Relaxed crystal structures

GaSeCl (Pnnm), relaxed in rev-vdW-DF2:
{"group": "Pnnm", "cell": {"a": 5.604, "b": 14.31, "c": 3.815}, "sites": [["Ga", "4g", 0.0182, 0.1888, 0], ["Se", "4g", 0.2457, 0.336, 0], ["Cl", "4g", 0.267, 0.0714, 0]]}

GaSe (P-6m2), relaxed in rev-vdW-DF2:
{"group": "P-6m2", "cell": {"a": 3.798, "c": 16.018}, "sites": [["Ga", "2g", 0, 0, 0.0767], ["Se", "2h", "1/3", "2/3", 0.1504], ["Ga", "2i", "2/3", "1/3", 0.4233], ["Se", "2g", 0, 0, 0.3497]]}

Ga2SeS (P63mc), relaxed in rev-vdW-DF2:
{"group": "P6_3mc", "cell": {"a": 3.703, "c": 15.853}, "sites": [["Ga", "2b", "1/3", "2/3", 0.172], ["Ga", "2b", "1/3", "2/3", 0.3269], ["Se", "2b", "1/3", "2/3", 0.5951], ["S", "2b", "1/3", "2/3", 0.8933]]}

GaSe (P63/mmc), relaxed in rev-vdW-DF2:
{"group": "P6_3/mmc", "cell": {"a": 3.795, "c": 16.12}, "sites": [["Ga", "4f", "1/3", "2/3", 0.1738], ["Se", "4f", "1/3", "2/3", 0.6005]]}

InGaSeS (P63mc), relaxed in rev-vdW-DF2:
{"group": "P6_3mc", "cell": {"a": 3.837, "c": 16.241}, "sites": [["Ga", "2b", "1/3", "2/3", 0.1677], ["In", "2b", "1/3", "2/3", 0.3301], ["Se", "2b", "1/3", "2/3", 0.5962], ["S", "2b", "1/3", "2/3", 0.9057]]}

Ga2AsSeCl (Pmn21), relaxed in rev-vdW-DF2:
{"group": "Pmn2_1", "cell": {"a": 3.941, "b": 11.498, "c": 5.593}, "sites": [["Ga", "2a", 0, 0.0925, -0.0154], ["As", "2a", 0, 0.9133, 0.7438], ["Ga", "2a", 0, 0.7393, 0], ["Se", "2a", 0, 0.2793, 0.77], ["Cl", "2a", 0, 0.5886, 0.7626]]}

Ga2AsSeI (Pmn21), relaxed in rev-vdW-DF2:
{"group": "Pmn2_1", "cell": {"a": 3.999, "b": 12.407, "c": 5.656}, "sites": [["Ga", "2a", 0, 0.0838, -0.012], ["As", "2a", 0, 0.9194, 0.7427], ["Ga", "2a", 0, 0.7584, -0.0008], ["Se", "2a", 0, 0.2548, 0.7662], ["I", "2a", 0, 0.5888, 0.7492]]}

Ga2AsSeBr (Pmn21), relaxed in rev-vdW-DF2:
{"group": "Pmn2_1", "cell": {"a": 3.954, "b": 11.826, "c": 5.624}, "sites": [["Ga", "2a", 0, 0.0892, -0.014], ["As", "2a", 0, 0.9157, 0.7436], ["Ga", "2a", 0, 0.7467, -0.0006], ["Se", "2a", 0, 0.2698, 0.7685], ["Br", "2a", 0, 0.587, 0.7567]]}

Ga2AsSeBr (Cmc21), relaxed in rev-vdW-DF2:
{"group": "Cmc2_1", "cell": {"a": 3.931, "b": 20.559, "c": 6.514}, "sites": [["Ga", "4a", 0, 0.059, 0], ["As", "4a", 0, 0.0539, 0.3797], ["Ga", "4a", 0, 0.6118, 0.511], ["Se", "4a", 0, 0.6252, 0.8903], ["Br", "4a", 0, 0.7171, 0.3793]]}

CaBr2 (Pnnm), relaxed in rev-vdW-DF2:
{"group": "Pnnm", "cell": {"a": 6.482, "b": 6.929, "c": 4.294}, "sites": [["Ca", "2a", 0, 0, 0], ["Br", "4g", 0.254, 0.3451, 0]]}

CaGa2Se2Br2 (P3m1), relaxed in rev-vdW-DF2:
{"group": "P3m1", "cell": {"a": 3.925, "c": 14.568}, "sites": [["Ga", "1a", 0, 0, 0.0843], ["Ga", "1a", 0, 0, 0.9154], ["Se", "1b", "1/3", "2/3", 0.1613], ["Se", "1b", "1/3", "2/3", 0.8384], ["Br", "1a", 0, 0, 0.3842], ["Ca", "1b", "1/3", "2/3", 0.5014], ["Br", "1c", "2/3", "1/3", 0.6186]]}
